Relaxed structures: Ibam Ba2ZnBi2(010) on I222 Ag2BaSnSe4(001)

1 cell of Ba2ZnBi2(010) on 1 of Ag2BaSnSe4(001), with [001] along [100]; the film is strained by +2.4% and +0.6% in the plane and −0.7% along its normal. The learned potential PET-MAD placed the film on the substrate, for up to three pairs of terminations. DFT then relaxed up to 6 Å on each side of the interface, with the rest of the substrate held and the rest of the film rigid, and the same atoms of each slab alone.

The interface (12 Ag, 22 Ba, 16 Bi, 24 Se, 6 Sn and 8 Zn atoms), relaxed in r2SCAN+rVV10:
88
Lattice="7.139 0 0 0 7.4785 0 0 0 67.2" pbc="T T F"
Se 5.136 1.505 7.6
Se 1.985 5.999 7.597
Ag 7.13 0.016 7.749
Sn 3.562 0.009 8.923
Ba 7.136 3.743 9.21
Se 2.142 1.494 10.477
Se 4.992 6.001 10.467
Ag 0.001 0.003 10.673
Ag 3.571 3.747 11.713
Se 5.676 2.244 11.807
Se 1.458 5.241 11.806
Ba 3.57 0 13.24
Sn 0 3.739 13.24
Se 1.465 2.261 14.692
Ag 3.57 3.739 14.731
Se 5.674 5.218 14.692
Ag 0 0 15.922
Se 5.034 1.479 15.961
Se 2.105 6 15.961
Sn 3.57 0 17.414
Ba 0 3.739 17.414
Ag 0 0 18.906
Se 2.105 1.479 18.867
Se 5.034 6 18.867
Se 5.674 2.261 20.136
Ag 3.57 3.739 20.097
Se 1.465 5.218 20.136
Ba 3.57 0 21.589
Sn 0 3.739 21.589
Se 1.465 2.261 23.042
Se 5.674 5.218 23.042
Ag 3.57 3.739 23.081
Ag 0 0 24.272
Se 5.034 1.479 24.311
Se 2.105 6 24.311
Sn 3.57 0 25.764
Ba 0 3.739 25.764
Se 2.114 1.507 27.183
Se 5.045 6 27.191
Ag 7.133 0.034 27.307
Ag 3.587 3.73 28.47
Se 1.45 5.213 28.536
Se 5.727 2.271 28.642
Ba 3.539 7.469 29.786
Sn 0.038 3.779 30.119
Se 1.792 2.344 31.288
Se 5.54 5.353 31.271
Ag 3.649 3.892 32.545
Ba 1.791 1.689 34.424
Ba 5.522 6.147 34.385
Bi 5.354 2.389 34.595
Bi 1.961 5.452 34.568
Zn 0.086 3.934 36.208
Zn 3.659 3.933 36.258
Bi 1.836 2.415 37.899
Bi 5.477 5.471 37.88
Ba 5.425 1.768 38.169
Ba 1.888 6.109 38.161
Ba 1.869 2.403 41.487
Ba 5.442 5.472 41.481
Bi 5.437 1.723 41.784
Bi 1.872 6.152 41.782
Zn 0.084 0.198 43.405
Zn 3.656 0.194 43.406
Bi 1.87 1.722 45.029
Bi 5.441 6.15 45.028
Ba 5.437 2.405 45.326
Ba 1.872 5.47 45.329
Ba 1.872 1.733 48.628
Ba 5.438 6.142 48.633
Bi 5.441 2.412 48.929
Bi 1.868 5.463 48.931
Zn 0.086 3.933 50.553
Zn 3.653 3.937 50.552
Bi 1.871 2.41 52.175
Bi 5.439 5.461 52.176
Ba 5.442 1.73 52.475
Ba 1.868 6.144 52.473
Ba 1.869 2.403 55.78
Ba 5.442 5.472 55.775
Bi 5.441 1.749 56.105
Bi 1.873 6.126 56.106
Zn 0.085 0.201 57.697
Zn 3.656 0.204 57.696
Bi 1.869 1.736 59.348
Bi 5.441 6.151 59.346
Ba 5.438 2.331 59.581
Ba 1.872 5.551 59.579

The strained slab of Ibam Ba2ZnBi2(010) alone (16 Ba, 16 Bi and 8 Zn atoms), relaxed in r2SCAN+rVV10:
40
Lattice="7.139 0 0 0 7.4785 0 0 0 38.4" pbc="T T F"
Ba 1.866 1.828 6.638
Ba 5.435 6.08 6.639
Bi 5.435 2.419 6.833
Bi 1.866 5.489 6.834
Zn 0.081 3.952 8.478
Zn 3.65 3.953 8.478
Bi 1.865 2.412 10.105
Bi 5.435 5.491 10.104
Ba 5.434 1.759 10.382
Ba 1.866 6.143 10.383
Ba 1.866 2.406 13.709
Ba 5.439 5.475 13.703
Bi 5.435 1.726 14.006
Bi 1.869 6.155 14.004
Zn 0.081 0.201 15.627
Zn 3.653 0.197 15.628
Bi 5.438 6.153 17.25
Bi 1.867 1.725 17.251
Ba 5.434 2.408 17.548
Ba 1.87 5.473 17.551
Ba 1.869 1.736 20.85
Ba 5.435 6.145 20.855
Bi 5.438 2.415 21.151
Bi 1.865 5.466 21.153
Zn 0.084 3.936 22.775
Zn 3.651 3.94 22.774
Bi 1.869 2.413 24.397
Bi 5.437 5.464 24.398
Ba 5.439 1.733 24.697
Ba 1.865 6.147 24.695
Ba 1.866 2.406 28.002
Ba 5.439 5.475 27.997
Bi 5.438 1.752 28.327
Bi 1.87 6.129 28.328
Zn 0.082 0.204 29.919
Zn 3.653 0.207 29.918
Bi 1.866 1.739 31.57
Bi 5.438 6.154 31.567
Ba 5.435 2.333 31.803
Ba 1.87 5.554 31.801
